Relaxed surfaces of CdSe (P63mc)

Miller indices refer to the conventional cell with roughly a = 4.3 Å, c = 7.1 Å. A slab's termination, or an adsorbate's site, needn't be the most stable one. Unless it was free, the lattice is the bulk crystal's, which may come from another functional.

A (21-30) slab (16 Cd and 16 Se atoms), relaxed in r2SCAN:
32
Lattice="7.0806 0 0 0 11.5104 0 0 0 24.823" pbc="T T F"
Se 2.68 9.159 7.037
Se 6.209 6.451 7.583
Cd 0.281 8.736 7.833
Cd 3.785 7.117 8.13
Se 2.688 1.741 8.379
Cd 3.381 10.796 8.99
Se 6.106 10.657 9.145
Cd 0.299 1.424 9.184
Se 2.607 5.729 10.028
Cd 7.003 5.762 9.991
Cd 3.449 3.192 10.413
Se 6.131 3.283 10.522
Se 2.579 9.861 11.401
Cd 6.979 9.841 11.556
Cd 3.451 7.378 11.921
Se 6.131 7.36 11.97
Se 2.59 2.506 12.853
Cd 6.992 2.488 12.902
Cd 3.439 0.025 13.267
Se 6.119 0.005 13.422
Se 2.591 6.583 14.301
Cd 6.99 6.674 14.41
Cd 3.462 4.104 14.832
Se 6.147 4.137 14.795
Cd 3.84 8.442 15.639
Se 2.566 10.719 15.678
Cd 6.921 10.581 15.833
Se 6.229 8.125 16.444
Cd 0.245 2.749 16.693
Cd 3.822 1.13 16.99
Se 2.669 3.415 17.24
Se 6.22 0.707 17.786

A (10-10) slab (12 Cd and 12 Se atoms), relaxed in r2SCAN with the first 8 atoms held:
24
Lattice="4.3505 0 0 0 7.0806 0 0 0 34.4743" pbc="T T F"
Se 2.175 2.661 14.725
Cd 2.175 7.075 14.725
Cd 0 3.535 15.981
Se 0 6.201 15.981
Se 0 2.661 18.493
Cd 0 7.075 18.493
Cd 2.175 3.535 19.749
Se 2.175 6.201 19.749
Se 2.175 2.851 7.015
Cd 2.175 0.461 7.846
Cd 0 3.5 8.349
Se 0 6.228 8.489
Se 0 2.676 10.925
Cd 0 0.012 11.023
Cd 2.175 3.511 12.204
Se 2.175 6.185 12.232
Se 2.175 2.645 22.242
Cd 2.175 7.051 22.271
Cd 0 3.552 23.451
Se 0 6.216 23.549
Se 0 2.688 25.986
Cd 0 7.04 26.125
Cd 2.175 4.001 26.628
Se 2.175 6.391 27.46

A (11-20) slab (20 Cd and 20 Se atoms), relaxed in r2SCAN with the first 8 atoms held:
40
Lattice="7.0806 0 0 0 7.5354 0 0 0 33.9574" pbc="T T F"
Cd 3.535 2.512 15.891
Se 6.201 2.512 15.891
Se 2.661 5.024 15.891
Cd 7.075 5.024 15.891
Se 2.661 1.256 18.066
Cd 7.075 1.256 18.066
Cd 3.535 6.279 18.066
Se 6.201 6.279 18.066
Se 6.295 2.39 7.067
Se 2.755 5.146 7.067
Cd 3.884 2.942 7.767
Cd 0.343 4.593 7.767
Cd 0.001 1.258 9.303
Cd 3.541 6.278 9.303
Se 2.686 1.271 9.407
Se 6.227 6.265 9.407
Se 6.218 2.506 11.524
Se 2.678 5.03 11.524
Cd 3.549 2.511 11.602
Cd 0.008 5.025 11.602
Se 2.656 1.241 13.739
Cd 7.073 1.27 13.709
Cd 3.533 6.265 13.709
Se 6.196 6.294 13.739
Cd 3.533 2.497 20.248
Se 6.196 2.526 20.218
Se 2.656 5.009 20.218
Cd 7.073 5.038 20.248
Cd 0.008 1.257 22.356
Se 2.678 1.262 22.433
Cd 3.549 6.278 22.356
Se 6.218 6.273 22.433
Se 6.227 2.497 24.551
Se 2.686 5.038 24.551
Cd 3.541 2.51 24.654
Cd 0.001 5.025 24.654
Cd 0.343 0.826 26.191
Cd 3.884 6.71 26.191
Se 2.755 1.378 26.89
Se 6.295 6.157 26.89

A (21-30) slab (24 Cd and 24 Se atoms), relaxed in r2SCAN with the first 16 atoms held:
48
Lattice="7.0806 0 0 0 11.5104 0 0 0 30.5192" pbc="T T F"
Se 2.661 2.467 12.886
Cd 7.075 2.467 12.886
Cd 3.535 0 13.361
Se 6.201 0 13.361
Se 2.661 6.577 14.31
Cd 7.075 6.577 14.31
Cd 3.535 4.111 14.785
Se 6.201 4.111 14.785
Se 2.661 10.688 15.734
Cd 7.075 10.688 15.734
Cd 3.535 8.222 16.209
Se 6.201 8.222 16.209
Se 2.661 3.289 17.158
Cd 7.075 3.289 17.158
Cd 3.535 0.822 17.633
Se 6.201 0.822 17.633
Se 2.783 9.135 7.072
Se 6.3 6.432 7.56
Cd 0.375 8.711 7.832
Cd 3.887 7.092 8.169
Se 2.778 1.734 8.4
Cd 3.468 10.789 9.017
Se 6.196 10.644 9.124
Cd 0.388 1.408 9.195
Cd 0.023 5.736 9.961
Se 2.7 5.721 10.072
Cd 3.523 3.173 10.449
Se 6.209 3.273 10.516
Se 2.675 9.879 11.437
Cd 0.003 9.817 11.521
Se 6.211 7.35 11.919
Cd 3.536 7.407 11.956
Se 2.67 7.45 18.6
Cd 7.077 7.392 18.563
Cd 3.543 4.982 18.998
Se 6.216 4.92 19.082
Se 2.669 0.015 20.003
Cd 7.063 0.115 20.07
Se 6.241 9.078 20.447
Cd 3.563 9.063 20.559
Cd 3.928 1.881 21.324
Se 2.655 4.156 21.395
Cd 7.008 4.01 21.503
Se 6.318 1.555 22.12
Cd 0.347 7.707 22.35
Cd 3.915 6.088 22.687
Se 2.76 8.367 22.959
Se 6.323 5.664 23.447
